Relaxed structures from a DFT study of cyclo[C(O)CCCHCHCHCHCH] adsorbed on Cu(111)

They can include metastable forms and reference structures, such as a clean host or a free molecule. Learned potentials proposed many of the starting structures, and made any amorphous part.

A slab (C8Cu64H5O), relaxed in rev-vdW-DF2 with the first 32 atoms held:
78
Lattice="10.2041 0 0 -5.102 8.837 0 0 0 22.5" pbc="T T F"
Cu 1.276 0.736 6
Cu 3.826 0.736 6
Cu 6.378 0.736 6
Cu 8.929 0.736 6
Cu 0 2.946 6
Cu 2.551 2.946 6
Cu 5.102 2.946 6
Cu 7.653 2.946 6
Cu -1.276 5.155 6
Cu 1.275 5.155 6
Cu 3.826 5.155 6
Cu 6.378 5.155 6
Cu -2.551 7.364 6
Cu 0 7.364 6
Cu 2.551 7.364 6
Cu 5.102 7.364 6
Cu 0 0 8.083
Cu 2.551 0 8.083
Cu 5.102 0 8.083
Cu 7.653 0 8.083
Cu -1.276 2.209 8.083
Cu 1.275 2.209 8.083
Cu 3.826 2.209 8.083
Cu 6.378 2.209 8.083
Cu -2.551 4.418 8.083
Cu 0 4.418 8.083
Cu 2.551 4.418 8.083
Cu 5.102 4.418 8.083
Cu -3.827 6.628 8.083
Cu -1.276 6.628 8.083
Cu 1.276 6.628 8.083
Cu 3.826 6.628 8.083
Cu 7.621 1.493 10.141
Cu 1.237 3.705 10.112
Cu 3.842 3.705 10.11
Cu -2.583 5.907 10.131
Cu 1.24 8.119 10.139
Cu 3.791 8.111 10.14
Cu -0.013 1.494 10.186
Cu 2.515 1.457 10.154
Cu 5.044 1.499 10.208
Cu -1.293 3.69 10.156
Cu 6.336 3.688 10.173
Cu -0.012 5.893 10.184
Cu 2.498 5.89 10.168
Cu 5.051 5.906 10.164
Cu -3.866 8.129 10.16
Cu -1.312 8.126 10.153
Cu 2.583 2.946 11.997
Cu 6.365 0.738 12.19
Cu 8.874 0.757 12.189
Cu 7.643 2.969 12.193
Cu -1.351 5.196 12.21
Cu 3.751 5.221 12.242
Cu 6.334 5.183 12.196
Cu -2.616 7.359 12.187
Cu -0.047 7.392 12.188
Cu 2.496 7.41 12.196
Cu 5.04 7.386 12.191
Cu 1.203 0.721 12.318
Cu 3.771 0.71 12.305
Cu -0.013 3.011 12.251
Cu 5.129 2.964 12.361
Cu 1.171 5.242 12.42
C 2.672 4.195 13.648
C 1.474 3.556 13.679
C 2.957 0.818 14.432
C 0.934 2.458 14.437
C 4.208 1.508 14.461
C 4.643 2.873 14.468
C 1.573 1.221 14.596
H 5.034 0.819 14.677
C 3.773 4.074 14.657
H -2.019 8.596 14.679
H -0.076 2.552 14.849
H 5.61 3.005 14.97
H 0.956 0.442 15.057
O 4.02 4.924 15.503

A slab (C8Cu64H5O), relaxed in rev-vdW-DF2 with the first 32 atoms held:
78
Lattice="10.2041 0 0 -5.102 8.837 0 0 0 22.5" pbc="T T F"
Cu 1.276 0.736 6
Cu 3.826 0.736 6
Cu 6.378 0.736 6
Cu 8.929 0.736 6
Cu 0 2.946 6
Cu 2.551 2.946 6
Cu 5.102 2.946 6
Cu 7.653 2.946 6
Cu -1.276 5.155 6
Cu 1.275 5.155 6
Cu 3.826 5.155 6
Cu 6.378 5.155 6
Cu -2.551 7.364 6
Cu 0 7.364 6
Cu 2.551 7.364 6
Cu 5.102 7.364 6
Cu 0 0 8.083
Cu 2.551 0 8.083
Cu 5.102 0 8.083
Cu 7.653 0 8.083
Cu -1.276 2.209 8.083
Cu 1.275 2.209 8.083
Cu 3.826 2.209 8.083
Cu 6.378 2.209 8.083
Cu -2.551 4.418 8.083
Cu 0 4.418 8.083
Cu 2.551 4.418 8.083
Cu 5.102 4.418 8.083
Cu -3.827 6.628 8.083
Cu -1.276 6.628 8.083
Cu 1.276 6.628 8.083
Cu 3.826 6.628 8.083
Cu 2.533 1.475 10.113
Cu 7.622 1.489 10.142
Cu 3.822 3.733 10.114
Cu -2.584 5.91 10.124
Cu 1.247 8.11 10.139
Cu 3.804 8.116 10.14
Cu -0.007 1.509 10.182
Cu 5.057 1.48 10.161
Cu -1.299 3.69 10.169
Cu 1.216 3.717 10.151
Cu 6.333 3.691 10.161
Cu -0.022 5.903 10.157
Cu 2.517 5.881 10.213
Cu 5.053 5.908 10.171
Cu -3.858 8.127 10.151
Cu -1.308 8.139 10.177
Cu 2.519 3.041 11.999
Cu 6.358 0.739 12.204
Cu 1.29 0.752 12.246
Cu 8.889 0.754 12.192
Cu 5.069 2.931 12.232
Cu 7.594 2.956 12.204
Cu -1.355 5.185 12.189
Cu 6.344 5.181 12.194
Cu -2.59 7.358 12.2
Cu -0.03 7.386 12.189
Cu 2.515 7.423 12.19
Cu 5.076 7.417 12.186
Cu -0.09 2.967 12.321
Cu 1.188 5.191 12.308
Cu 3.82 0.682 12.403
Cu 3.818 5.233 12.361
C 2.477 1.781 13.663
C 3.651 2.465 13.653
C 1.262 1.864 14.435
C 0.894 4.437 14.447
C 3.519 4.835 14.465
C 2.126 5.163 14.458
C 0.538 3.045 14.629
C 4.095 3.468 14.672
H 0.053 5.09 14.7
H 1.958 6.228 14.662
H 0.836 0.941 14.841
H 4.138 5.604 14.945
H -0.437 2.913 15.111
O 4.925 3.241 15.541

A slab (C8Cu64H5O), relaxed in rev-vdW-DF2 with the first 32 atoms held:
78
Lattice="10.2041 0 0 -5.102 8.837 0 0 0 22.5" pbc="T T F"
Cu 1.276 0.736 6
Cu 3.826 0.736 6
Cu 6.378 0.736 6
Cu 8.929 0.736 6
Cu 0 2.946 6
Cu 2.551 2.946 6
Cu 5.102 2.946 6
Cu 7.653 2.946 6
Cu -1.276 5.155 6
Cu 1.275 5.155 6
Cu 3.826 5.155 6
Cu 6.378 5.155 6
Cu -2.551 7.364 6
Cu 0 7.364 6
Cu 2.551 7.364 6
Cu 5.102 7.364 6
Cu 0 0 8.083
Cu 2.551 0 8.083
Cu 5.102 0 8.083
Cu 7.653 0 8.083
Cu -1.276 2.209 8.083
Cu 1.275 2.209 8.083
Cu 3.826 2.209 8.083
Cu 6.378 2.209 8.083
Cu -2.551 4.418 8.083
Cu 0 4.418 8.083
Cu 2.551 4.418 8.083
Cu 5.102 4.418 8.083
Cu -3.827 6.628 8.083
Cu -1.276 6.628 8.083
Cu 1.276 6.628 8.083
Cu 3.826 6.628 8.083
Cu -0.03 1.492 10.143
Cu 2.526 1.484 10.141
Cu 1.253 3.702 10.139
Cu 6.33 3.66 10.114
Cu -2.562 5.905 10.113
Cu 1.243 8.12 10.124
Cu 5.063 1.506 10.171
Cu 7.623 1.506 10.161
Cu -1.305 3.717 10.161
Cu 3.818 3.715 10.213
Cu -0.05 5.899 10.177
Cu 2.529 5.904 10.156
Cu 5.042 5.925 10.15
Cu -3.862 8.088 10.182
Cu -1.315 8.114 10.151
Cu 3.808 8.117 10.169
Cu 6.277 5.134 11.999
Cu 3.767 0.731 12.186
Cu 1.24 0.761 12.193
Cu 6.338 0.751 12.193
Cu 8.89 0.781 12.204
Cu 2.482 2.946 12.19
Cu -0.013 2.961 12.204
Cu 7.649 2.981 12.232
Cu 1.24 5.169 12.189
Cu -2.558 7.343 12.246
Cu -0.015 7.399 12.2
Cu 2.485 7.417 12.189
Cu 3.75 5.212 12.307
Cu 5.038 7.431 12.322
Cu 5.031 2.911 12.361
Cu -1.234 5.187 12.404
C 7.343 4.444 13.654
C -2.863 5.803 13.662
C 4.247 5.824 14.446
C -3.551 6.808 14.435
C 5.231 3.359 14.464
C 4.243 4.394 14.457
C 5.269 6.835 14.63
C 6.701 3.555 14.673
H 3.239 4.001 14.659
H 3.258 6.22 14.7
H -2.971 7.643 14.841
H 4.881 2.437 14.945
H 4.889 7.742 15.113
O 7.317 2.955 15.543

A slab (C8Cu64H5O), relaxed in rev-vdW-DF2 with the first 32 atoms held:
78
Lattice="10.2041 0 0 -5.102 8.837 0 0 0 22.5" pbc="T T F"
Cu 1.276 0.736 6
Cu 3.826 0.736 6
Cu 6.378 0.736 6
Cu 8.929 0.736 6
Cu 0 2.946 6
Cu 2.551 2.946 6
Cu 5.102 2.946 6
Cu 7.653 2.946 6
Cu -1.276 5.155 6
Cu 1.275 5.155 6
Cu 3.826 5.155 6
Cu 6.378 5.155 6
Cu -2.551 7.364 6
Cu 0 7.364 6
Cu 2.551 7.364 6
Cu 5.102 7.364 6
Cu 0 0 8.083
Cu 2.551 0 8.083
Cu 5.102 0 8.083
Cu 7.653 0 8.083
Cu -1.276 2.209 8.083
Cu 1.275 2.209 8.083
Cu 3.826 2.209 8.083
Cu 6.378 2.209 8.083
Cu -2.551 4.418 8.083
Cu 0 4.418 8.083
Cu 2.551 4.418 8.083
Cu 5.102 4.418 8.083
Cu -3.827 6.628 8.083
Cu -1.276 6.628 8.083
Cu 1.276 6.628 8.083
Cu 3.826 6.628 8.083
Cu 2.52 1.479 10.145
Cu 5.071 1.488 10.137
Cu -1.29 3.678 10.13
Cu 3.79 3.696 10.139
Cu -2.6 5.91 10.091
Cu 0.011 5.934 10.137
Cu 3.796 8.119 10.126
Cu -0.032 1.504 10.17
Cu 7.614 1.51 10.159
Cu 1.226 3.707 10.196
Cu 6.353 3.723 10.18
Cu 2.508 5.902 10.158
Cu 5.091 5.896 10.183
Cu -3.85 8.108 10.15
Cu -1.301 8.086 10.204
Cu 1.228 8.117 10.164
Cu -1.26 5.221 11.992
Cu 1.234 0.735 12.2
Cu 3.777 0.76 12.201
Cu 6.335 0.787 12.185
Cu 8.872 0.752 12.189
Cu 2.529 2.933 12.199
Cu 5.031 2.953 12.2
Cu 7.58 2.994 12.247
Cu 3.776 5.166 12.19
Cu -2.655 7.348 12.237
Cu 2.526 7.403 12.174
Cu 5.018 7.394 12.211
Cu -0.029 2.921 12.322
Cu 1.273 5.149 12.304
Cu 6.245 5.167 12.426
Cu -0.015 7.437 12.359
C -2.296 4.521 13.653
C -2.334 5.88 13.655
C -1.574 3.537 14.428
C 0.803 4.595 14.444
C 0.767 6.025 14.449
C -0.252 7.03 14.461
C -0.192 3.558 14.633
H 1.76 6.447 14.646
H 1.801 4.228 14.706
C -1.714 6.786 14.671
H 8.077 2.683 14.833
H 0.069 7.963 14.942
H 0.214 2.664 15.119
O -2.347 7.366 15.543

A slab (C8Cu64H5O), relaxed in rev-vdW-DF2 with the first 32 atoms held:
78
Lattice="10.2041 0 0 -5.102 8.837 0 0 0 22.5" pbc="T T F"
Cu 1.276 0.736 6
Cu 3.826 0.736 6
Cu 6.378 0.736 6
Cu 8.929 0.736 6
Cu 0 2.946 6
Cu 2.551 2.946 6
Cu 5.102 2.946 6
Cu 7.653 2.946 6
Cu -1.276 5.155 6
Cu 1.275 5.155 6
Cu 3.826 5.155 6
Cu 6.378 5.155 6
Cu -2.551 7.364 6
Cu 0 7.364 6
Cu 2.551 7.364 6
Cu 5.102 7.364 6
Cu 0 0 8.083
Cu 2.551 0 8.083
Cu 5.102 0 8.083
Cu 7.653 0 8.083
Cu -1.276 2.209 8.083
Cu 1.275 2.209 8.083
Cu 3.826 2.209 8.083
Cu 6.378 2.209 8.083
Cu -2.551 4.418 8.083
Cu 0 4.418 8.083
Cu 2.551 4.418 8.083
Cu 5.102 4.418 8.083
Cu -3.827 6.628 8.083
Cu -1.276 6.628 8.083
Cu 1.276 6.628 8.083
Cu 3.826 6.628 8.083
Cu -0.037 1.488 10.148
Cu 2.524 1.493 10.128
Cu -1.306 3.692 10.138
Cu 3.795 3.712 10.148
Cu 6.344 3.696 10.139
Cu -2.573 5.907 10.14
Cu 2.512 5.897 10.108
Cu 3.829 8.14 10.15
Cu 1.22 8.156 10.107
Cu 5.089 1.49 10.172
Cu 7.624 1.466 10.216
Cu 1.244 3.724 10.184
Cu -0.007 5.899 10.166
Cu 5.055 5.925 10.179
Cu -3.867 8.107 10.166
Cu -1.291 8.107 10.16
Cu 2.496 7.477 11.991
Cu 1.263 0.765 12.18
Cu 3.773 0.76 12.195
Cu 2.504 2.942 12.203
Cu -0.049 2.971 12.182
Cu 5.04 3.005 12.194
Cu 7.604 3.01 12.19
Cu -1.336 5.157 12.205
Cu 3.721 5.177 12.227
Cu 6.342 5.172 12.192
Cu -0.056 7.339 12.233
Cu -2.582 7.375 12.202
Cu 8.934 0.788 12.301
Cu 5.105 7.385 12.33
Cu 6.291 0.818 12.368
Cu 1.193 5.098 12.433
C 1.395 6.858 13.642
C 2.606 6.241 13.653
C 9.116 0.186 14.426
C 3.821 6.424 14.415
C 6.47 0.389 14.485
C 7.832 0.819 14.455
H 7.926 1.895 14.648
C 4.462 7.654 14.602
H -0.297 0.894 14.693
C 0.88 7.828 14.664
H 4.315 5.538 14.826
H 5.801 1.11 14.972
H 5.443 7.587 15.085
O 0.051 7.53 15.514
